Relaxed surfaces of ZnSnP2 (I-42d)

Miller indices refer to the conventional cell with roughly a = 5.6 Å, c = 11.3 Å. A slab's termination, or an adsorbate's site, needn't be the most stable one. Unless it was free, the lattice is the bulk crystal's, which may come from another functional.

A (102) slab (16 P, 8 Sn and 8 Zn atoms), relaxed in r2SCAN:
32
Lattice="5.6506 0 0 0 15.9986 0 0 0 20.453" pbc="T T F"
P 1.46 4.058 7.004
P 1.463 7.985 6.987
P 1.335 11.863 6.986
P 1.331 15.953 7.038
Zn 2.591 6.083 7.649
Zn 2.553 9.946 7.642
Sn 2.543 13.827 7.648
Sn 2.594 1.971 7.696
Sn 0.114 4.071 9.143
Sn 0.197 8.031 9.106
P 4.353 10.082 9.146
Zn 0.169 11.956 9.105
Zn 0.081 15.971 9.127
P 4.467 13.969 9.242
P 4.248 6.047 9.283
P 4.4 1.928 9.38
P 1.574 0.076 11.073
P 1.641 4.033 11.211
P 1.423 11.956 11.17
Zn 2.906 2.031 11.326
Zn 2.994 6.047 11.348
P 1.528 7.92 11.307
Sn 3.022 9.972 11.347
Sn 2.939 13.931 11.31
Sn 5.419 0.033 12.757
Sn 5.368 4.176 12.804
Zn 5.378 8.056 12.811
Zn 5.416 11.919 12.804
P 4.157 2.05 13.415
P 4.285 13.945 13.449
P 4.16 6.139 13.467
P 4.289 10.017 13.466

A (102) slab with CO added as an adsorbate (1 C, 1 O, 16 P, 8 Sn and 8 Zn atoms), relaxed in r2SCAN with the first 16 atoms held:
34
Lattice="5.6506 0 0 0 15.9986 0 0 0 20.453" pbc="T T F"
P 1.463 7.985 5.737
P 1.335 11.863 5.736
P 1.46 4.058 5.754
P 1.331 15.953 5.788
Sn 2.594 1.971 6.446
Zn 2.591 6.083 6.399
Zn 2.553 9.946 6.392
Sn 2.543 13.827 6.398
Sn 0.114 4.071 7.893
Sn 0.197 8.031 7.856
P 4.353 10.082 7.896
Zn 0.169 11.956 7.855
Zn 0.081 15.971 7.877
P 4.248 6.047 8.033
P 4.467 13.969 7.992
P 4.4 1.928 8.13
P 1.55 0.111 9.837
Zn 2.846 5.941 9.945
P 1.408 11.973 9.926
P 1.553 3.991 10.001
P 1.569 7.941 10.033
Sn 2.911 13.975 10.048
Zn 2.952 2.082 10.07
Sn 3.026 10.023 10.076
Sn 5.372 0.055 11.523
Zn 5.51 8.369 11.505
Zn 5.396 11.974 11.555
P 4.562 6.045 11.738
P 4.169 2.069 12.14
P 4.248 13.947 12.188
P 4.232 10.082 12.256
Sn 0.46 3.815 12.365
C 3.597 6.304 13.082
O 2.932 6.515 14

A (102) slab with CO added as an adsorbate (1 C, 1 O, 16 P, 8 Sn and 8 Zn atoms), relaxed in r2SCAN with the first 16 atoms held:
34
Lattice="5.6506 0 0 0 15.9986 0 0 0 20.453" pbc="T T F"
P 1.463 7.985 5.737
P 1.335 11.863 5.736
P 1.46 4.058 5.754
P 1.331 15.953 5.788
Sn 2.594 1.971 6.446
Zn 2.591 6.083 6.399
Zn 2.553 9.946 6.392
Sn 2.543 13.827 6.398
Sn 0.114 4.071 7.893
Sn 0.197 8.031 7.856
P 4.353 10.082 7.896
Zn 0.169 11.956 7.855
Zn 0.081 15.971 7.877
P 4.248 6.047 8.033
P 4.467 13.969 7.992
P 4.4 1.928 8.13
P 1.576 0.057 9.829
P 1.396 11.95 9.921
P 1.641 4.031 9.959
Zn 2.898 2.021 10.073
Zn 2.989 6.05 10.098
P 1.526 7.929 10.062
Sn 3.022 9.988 10.09
Sn 2.946 13.904 10.057
Sn 5.414 0.03 11.508
Sn 5.366 4.172 11.55
Zn 5.373 8.049 11.568
Zn 5.577 11.915 11.759
P 4.152 2.048 12.161
P 4.156 6.132 12.217
P 4.276 10.012 12.216
P 4.283 13.941 12.2
C 1.116 11.864 13.547
O 1.47 11.726 14.607

A (102) slab (16 P, 8 Sn and 8 Zn atoms), relaxed in r2SCAN with the first 16 atoms held:
32
Lattice="5.6506 0 0 0 15.9986 0 0 0 20.453" pbc="T T F"
P 1.463 7.985 5.737
P 1.335 11.863 5.736
P 1.46 4.058 5.754
P 1.331 15.953 5.788
Sn 2.594 1.971 6.446
Zn 2.591 6.083 6.399
Zn 2.553 9.946 6.392
Sn 2.543 13.827 6.398
Sn 0.114 4.071 7.893
Sn 0.197 8.031 7.856
P 4.353 10.082 7.896
Zn 0.169 11.956 7.855
Zn 0.081 15.971 7.877
P 4.248 6.047 8.033
P 4.467 13.969 7.992
P 4.4 1.928 8.13
P 1.556 0.064 9.831
P 1.425 11.946 9.92
P 1.616 3.913 9.951
Zn 2.707 5.959 10
P 1.545 7.979 10.005
Zn 2.968 1.994 10.064
Sn 3.051 9.997 10.082
Sn 2.926 13.935 10.056
P 4.589 6.013 11.291
Sn 5.393 0.005 11.525
Zn 5.427 8.196 11.487
Zn 5.424 11.912 11.56
Sn 0.085 3.978 11.973
P 4.121 1.987 12.16
P 4.272 10.022 12.248
P 4.272 13.902 12.192

A (102) slab (16 P, 8 Sn and 8 Zn atoms), relaxed in HSE06+D4 with the first 16 atoms held:
32
Lattice="5.6506 0 0 0 15.9986 0 0 0 20.453" pbc="T T F"
P 1.463 7.985 5.737
P 1.335 11.863 5.736
P 1.46 4.058 5.754
P 1.331 15.953 5.788
Sn 2.594 1.971 6.446
Zn 2.591 6.083 6.399
Zn 2.553 9.946 6.392
Sn 2.543 13.827 6.398
Sn 0.114 4.071 7.893
Sn 0.197 8.031 7.856
P 4.353 10.082 7.896
Zn 0.169 11.956 7.855
Zn 0.081 15.971 7.877
P 4.248 6.047 8.033
P 4.467 13.969 7.992
P 4.4 1.928 8.13
P 1.598 0.053 9.805
P 1.635 4.023 9.935
P 1.444 11.959 9.904
P 1.523 7.94 10.025
Sn 2.947 13.919 10.037
Zn 2.903 2.026 10.068
Zn 2.971 6.055 10.077
Sn 3.018 9.972 10.062
Sn 5.461 0.036 11.481
Sn 5.4 4.161 11.549
Zn 5.376 8.053 11.542
Zn 5.42 11.921 11.529
P 4.196 2.038 12.145
P 4.171 6.107 12.19
P 4.268 10.019 12.173
P 4.294 13.972 12.158

A (102) slab with CO added as an adsorbate (1 C, 1 O, 16 P, 8 Sn and 8 Zn atoms), relaxed in HSE06+D4 with the first 16 atoms held:
34
Lattice="5.6506 0 0 0 15.9986 0 0 0 20.453" pbc="T T F"
P 1.463 7.985 5.737
P 1.335 11.863 5.736
P 1.46 4.058 5.754
P 1.331 15.953 5.788
Sn 2.594 1.971 6.446
Zn 2.591 6.083 6.399
Zn 2.553 9.946 6.392
Sn 2.543 13.827 6.398
Sn 0.114 4.071 7.893
Sn 0.197 8.031 7.856
P 4.353 10.082 7.896
Zn 0.169 11.956 7.855
Zn 0.081 15.971 7.877
P 4.248 6.047 8.033
P 4.467 13.969 7.992
P 4.4 1.928 8.13
P 1.576 0.089 9.823
Zn 2.83 5.944 9.927
P 1.427 11.972 9.91
P 1.538 3.991 9.975
P 1.571 7.961 10.002
Sn 3.026 10.024 10.042
Sn 2.915 13.959 10.027
Zn 2.948 2.091 10.066
Sn 5.409 0.052 11.491
Zn 5.51 8.381 11.479
Zn 5.399 11.974 11.535
P 4.579 6.032 11.678
P 4.211 2.054 12.121
P 4.253 13.969 12.149
P 4.204 10.085 12.22
Sn 0.47 3.823 12.328
C 3.584 6.314 12.995
O 2.897 6.54 13.883
